Relaxed structures from a DFT study of Al2O3 (R-3c); corundum-type structure, in compression along [0001]

They can include metastable forms, forms that only their symmetry keeps from distorting, and reference structures, such as a clean host or a free molecule. Many lattices were held, and may come from another functional.

The crystal (Al2O3), relaxed in r2SCAN with its compressive strain held at 0.8% and its other strains free:
{"group": "R-3c", "cell": {"a": 4.763, "c": 12.882}, "sites": [["Al", "12c", 0, 0, 0.1479], ["O", "18e", 0, 0.306, 0.25]]}

The crystal (Al2O3), relaxed in r2SCAN with its compressive strain held at 2% and its other strains free:
{"group": "R-3c", "cell": {"a": 4.774, "c": 12.726}, "sites": [["Al", "12c", 0, 0, 0.1474], ["O", "18e", 0, 0.3057, 0.75]]}

The crystal (Al2O3), relaxed in r2SCAN with its compressive strain held at 4% and its other strains free:
{"group": "R-3c", "cell": {"a": 4.794, "c": 12.466}, "sites": [["Al", "12c", 0, 0, 0.1465], ["O", "18e", 0, 0.3052, 0.25]]}

The crystal (Al2O3), relaxed in r2SCAN with its compressive strain held at 6% and its other strains free:
{"group": "R-3c", "cell": {"a": 4.815, "c": 12.207}, "sites": [["Al", "12c", 0, 0, 0.1455], ["O", "18e", 0, 0.3047, 0.25]]}

The crystal (Al2O3), relaxed in r2SCAN with its compressive strain held at 8% and its other strains free:
{"group": "R-3c", "cell": {"a": 4.839, "c": 11.947}, "sites": [["Al", "12c", 0, 0, 0.1444], ["O", "18e", 0, 0.3042, 0.25]]}

The crystal (Al2O3), relaxed in r2SCAN with its compressive strain held at 10% and its other strains free:
{"group": "R-3c", "cell": {"a": 4.865, "c": 11.687}, "sites": [["Al", "12c", 0, 0, 0.1433], ["O", "18e", 0, 0.3037, 0.25]]}

The crystal (Al2O3), relaxed in r2SCAN with its compressive strain held at 12% and its other strains free:
{"group": "R-3c", "cell": {"a": 4.892, "c": 11.427}, "sites": [["Al", "12c", 0, 0, 0.1421], ["O", "18e", 0, 0.3033, 0.25]]}

The crystal (Al2O3), relaxed in r2SCAN with its compressive strain held at 14% and its other strains free:
{"group": "R-3c", "cell": {"a": 4.921, "c": 11.168}, "sites": [["Al", "12c", 0, 0, 0.1408], ["O", "18e", 0, 0.3029, 0.25]]}

The crystal (Al2O3), relaxed in r2SCAN with its compressive strain held at 16% and its other strains free:
{"group": "R-3c", "cell": {"a": 4.953, "c": 10.908}, "sites": [["Al", "12c", 0, 0, 0.1394], ["O", "18e", 0, 0.3027, 0.25]]}

The crystal (Al2O3), relaxed in r2SCAN with its compressive strain held at 18% and its other strains free:
{"group": "R-3c", "cell": {"a": 4.986, "c": 10.648}, "sites": [["Al", "12c", 0, 0, 0.1381], ["O", "18e", 0, 0.3025, 0.25]]}

The crystal (Al2O3), relaxed in r2SCAN with its compressive strain held at 20% and its other strains free:
{"group": "R-3c", "cell": {"a": 5.021, "c": 10.389}, "sites": [["Al", "12c", 0, 0, 0.1366], ["O", "18e", 0, 0.3024, 0.25]]}

The crystal (Al2O3), relaxed in r2SCAN with its compressive strain held at 22% and its other strains free:
{"group": "R-3c", "cell": {"a": 5.058, "c": 10.129}, "sites": [["Al", "12c", 0, 0, 0.1353], ["O", "18e", 0, 0.3025, 0.25]]}

The crystal (Al2O3), relaxed in r2SCAN with its compressive strain held at 24% and its other strains free:
{"group": "R-3c", "cell": {"a": 5.098, "c": 9.869}, "sites": [["Al", "12c", 0, 0, 0.1338], ["O", "18e", 0, 0.3027, 0.25]]}

The crystal (Al2O3), relaxed in r2SCAN with its compressive strain held at 26% and its other strains free:
{"group": "R-3c", "cell": {"a": 5.137, "c": 9.609}, "sites": [["Al", "12c", 0, 0, 0.1326], ["O", "18e", 0, 0.3031, 0.25]]}

The crystal (Al2O3), relaxed in r2SCAN with its compressive strain held at 28% and its other strains free:
{"group": "R-3c", "cell": {"a": 5.181, "c": 9.35}, "sites": [["Al", "12c", 0, 0, 0.1311], ["O", "18e", 0, 0.3034, 0.25]]}

The crystal (Al2O3), relaxed in r2SCAN with its compressive strain held at 30% and its other strains free, with forces of up to 0.13 eV/Å left:
{"group": "R-3c", "cell": {"a": 5.221, "c": 9.09}, "sites": [["Al", "12c", 0, 0, 0.1304], ["O", "18e", 0, 0.3042, 0.25]]}

The crystal (Al2O3), relaxed in PBEsol with its compressive strain held at 0.8% and its other strains free:
{"group": "R-3c", "cell": {"a": 4.783, "c": 12.912}, "sites": [["Al", "12c", 0, 0, 0.1476], ["O", "18e", 0, 0.3056, 0.75]]}

The crystal (Al2O3), relaxed in PBEsol with its compressive strain held at 2% and its other strains free:
{"group": "R-3c", "cell": {"a": 4.794, "c": 12.756}, "sites": [["Al", "12c", 0, 0, 0.1471], ["O", "18e", 0, 0.3053, 0.75]]}

The crystal (Al2O3), relaxed in PBEsol with its compressive strain held at 4% and its other strains free:
{"group": "R-3c", "cell": {"a": 4.815, "c": 12.495}, "sites": [["Al", "12c", 0, 0, 0.1462], ["O", "18e", 0, 0.3046, 0.25]]}

The crystal (Al2O3), relaxed in PBEsol with its compressive strain held at 6% and its other strains free:
{"group": "R-3c", "cell": {"a": 4.838, "c": 12.235}, "sites": [["Al", "12c", 0, 0, 0.1452], ["O", "18e", 0, 0.3042, 0.75]]}

The crystal (Al2O3), relaxed in PBEsol with its compressive strain held at 8% and its other strains free:
{"group": "R-3c", "cell": {"a": 4.863, "c": 11.975}, "sites": [["Al", "12c", 0, 0, 0.144], ["O", "18e", 0, 0.3036, 0.25]]}

The crystal (Al2O3), relaxed in PBEsol with its compressive strain held at 10% and its other strains free:
{"group": "R-3c", "cell": {"a": 4.889, "c": 11.714}, "sites": [["Al", "12c", 0, 0, 0.1428], ["O", "18e", 0, 0.3033, 0.25]]}

The crystal (Al2O3), relaxed in PBEsol with its compressive strain held at 12% and its other strains free:
{"group": "R-3c", "cell": {"a": 4.918, "c": 11.454}, "sites": [["Al", "12c", 0, 0, 0.1415], ["O", "18e", 0, 0.3027, 0.25]]}

The crystal (Al2O3), relaxed in PBEsol with its compressive strain held at 14% and its other strains free:
{"group": "R-3c", "cell": {"a": 4.947, "c": 11.194}, "sites": [["Al", "12c", 0, 0, 0.1402], ["O", "18e", 0, 0.3026, 0.25]]}

The crystal (Al2O3), relaxed in PBEsol with its compressive strain held at 16% and its other strains free:
{"group": "R-3c", "cell": {"a": 4.981, "c": 10.933}, "sites": [["Al", "12c", 0, 0, 0.1387], ["O", "18e", 0, 0.3021, 0.25]]}

The crystal (Al2O3), relaxed in PBEsol with its compressive strain held at 18% and its other strains free:
{"group": "R-3c", "cell": {"a": 5.013, "c": 10.673}, "sites": [["Al", "12c", 0, 0, 0.1374], ["O", "18e", 0, 0.3023, 0.25]]}

The crystal (Al2O3), relaxed in PBEsol with its compressive strain held at 20% and its other strains free:
{"group": "R-3c", "cell": {"a": 5.054, "c": 10.413}, "sites": [["Al", "12c", 0, 0, 0.1357], ["O", "18e", 0, 0.3018, 0.25]]}

The crystal (Al2O3), relaxed in PBEsol with its compressive strain held at 22% and its other strains free:
{"group": "R-3c", "cell": {"a": 5.091, "c": 10.153}, "sites": [["Al", "12c", 0, 0, 0.1344], ["O", "18e", 0, 0.3021, 0.25]]}

The crystal (Al2O3), relaxed in PBEsol with its compressive strain held at 24% and its other strains free:
{"group": "R-3c", "cell": {"a": 5.132, "c": 9.892}, "sites": [["Al", "12c", 0, 0, 0.1329], ["O", "18e", 0, 0.3022, 0.25]]}

The crystal (Al2O3), relaxed in PBEsol with its compressive strain held at 26% and its other strains free:
{"group": "R-3c", "cell": {"a": 5.169, "c": 9.632}, "sites": [["Al", "12c", 0, 0, 0.1319], ["O", "18e", 0, 0.3033, 0.25]]}

The crystal (Al2O3), relaxed in PBEsol with its compressive strain held at 28% and its other strains free:
{"group": "R-3c", "cell": {"a": 5.213, "c": 9.372}, "sites": [["Al", "12c", 0, 0, 0.1306], ["O", "18e", 0, 0.3037, 0.25]]}

The crystal (Al2O3), relaxed in PBEsol with its compressive strain held at 30% and its other strains free:
{"group": "R-3c", "cell": {"a": 5.256, "c": 9.111}, "sites": [["Al", "12c", 0, 0, 0.1296], ["O", "18e", 0, 0.3045, 0.25]]}

The crystal (Al2O3), relaxed in RPBE with its compressive strain held at 0.8% and its other strains free:
{"group": "R-3c", "cell": {"a": 4.845, "c": 13.112}, "sites": [["Al", "12c", 0, 0, 0.1476], ["O", "18e", 0, 0.3061, 0.75]]}

The crystal (Al2O3), relaxed in RPBE with its compressive strain held at 2% and its other strains free:
{"group": "R-3c", "cell": {"a": 4.856, "c": 12.953}, "sites": [["Al", "12c", 0, 0, 0.1471], ["O", "18e", 0, 0.3058, 0.75]]}

The crystal (Al2O3), relaxed in RPBE with its compressive strain held at 4% and its other strains free:
{"group": "R-3c", "cell": {"a": 4.876, "c": 12.689}, "sites": [["Al", "12c", 0, 0, 0.1463], ["O", "18e", 0, 0.3055, 0.75]]}

The crystal (Al2O3), relaxed in RPBE with its compressive strain held at 6% and its other strains free:
{"group": "R-3c", "cell": {"a": 4.896, "c": 12.424}, "sites": [["Al", "12c", 0, 0, 0.1453], ["O", "18e", 0, 0.3048, 0.75]]}

The crystal (Al2O3), relaxed in RPBE with its compressive strain held at 8% and its other strains free:
{"group": "R-3c", "cell": {"a": 4.921, "c": 12.16}, "sites": [["Al", "12c", 0, 0, 0.1442], ["O", "18e", 0, 0.3044, 0.25]]}

The crystal (Al2O3), relaxed in RPBE with its compressive strain held at 10% and its other strains free:
{"group": "R-3c", "cell": {"a": 4.945, "c": 11.896}, "sites": [["Al", "12c", 0, 0, 0.1431], ["O", "18e", 0, 0.3039, 0.25]]}

The crystal (Al2O3), relaxed in RPBE with its compressive strain held at 12% and its other strains free:
{"group": "R-3c", "cell": {"a": 4.974, "c": 11.631}, "sites": [["Al", "12c", 0, 0, 0.1418], ["O", "18e", 0, 0.3036, 0.25]]}

The crystal (Al2O3), relaxed in RPBE with its compressive strain held at 14% and its other strains free:
{"group": "R-3c", "cell": {"a": 5.002, "c": 11.367}, "sites": [["Al", "12c", 0, 0, 0.1406], ["O", "18e", 0, 0.3032, 0.25]]}

The crystal (Al2O3), relaxed in RPBE with its compressive strain held at 16% and its other strains free:
{"group": "R-3c", "cell": {"a": 5.035, "c": 11.103}, "sites": [["Al", "12c", 0, 0, 0.1391], ["O", "18e", 0, 0.303, 0.25]]}

The crystal (Al2O3), relaxed in RPBE with its compressive strain held at 18% and its other strains free:
{"group": "R-3c", "cell": {"a": 5.068, "c": 10.838}, "sites": [["Al", "12c", 0, 0, 0.1378], ["O", "18e", 0, 0.3028, 0.25]]}

The crystal (Al2O3), relaxed in RPBE with its compressive strain held at 20% and its other strains free:
{"group": "R-3c", "cell": {"a": 5.106, "c": 10.574}, "sites": [["Al", "12c", 0, 0, 0.1363], ["O", "18e", 0, 0.3028, 0.25]]}

The crystal (Al2O3), relaxed in RPBE with its compressive strain held at 22% and its other strains free:
{"group": "R-3c", "cell": {"a": 5.142, "c": 10.31}, "sites": [["Al", "12c", 0, 0, 0.135], ["O", "18e", 0, 0.3029, 0.25]]}

The crystal (Al2O3), relaxed in RPBE with its compressive strain held at 24% and its other strains free:
{"group": "R-3c", "cell": {"a": 5.184, "c": 10.045}, "sites": [["Al", "12c", 0, 0, 0.1334], ["O", "18e", 0, 0.303, 0.25]]}

The crystal (Al2O3), relaxed in RPBE with its compressive strain held at 26% and its other strains free:
{"group": "R-3c", "cell": {"a": 5.223, "c": 9.781}, "sites": [["Al", "12c", 0, 0, 0.1324], ["O", "18e", 0, 0.3036, 0.25]]}

The crystal (Al2O3), relaxed in RPBE with its compressive strain held at 28% and its other strains free, with forces of up to 0.11 eV/Å left:
{"group": "R-3c", "cell": {"a": 5.266, "c": 9.516}, "sites": [["Al", "12c", 0, 0, 0.1312], ["O", "18e", 0, 0.304, 0.25]]}

The crystal (Al2O3), relaxed in RPBE with its compressive strain held at 30% and its other strains free, with forces of up to 0.14 eV/Å left:
{"group": "R-3c", "cell": {"a": 5.31, "c": 9.252}, "sites": [["Al", "12c", 0, 0, 0.1302], ["O", "18e", 0, 0.3046, 0.25]]}
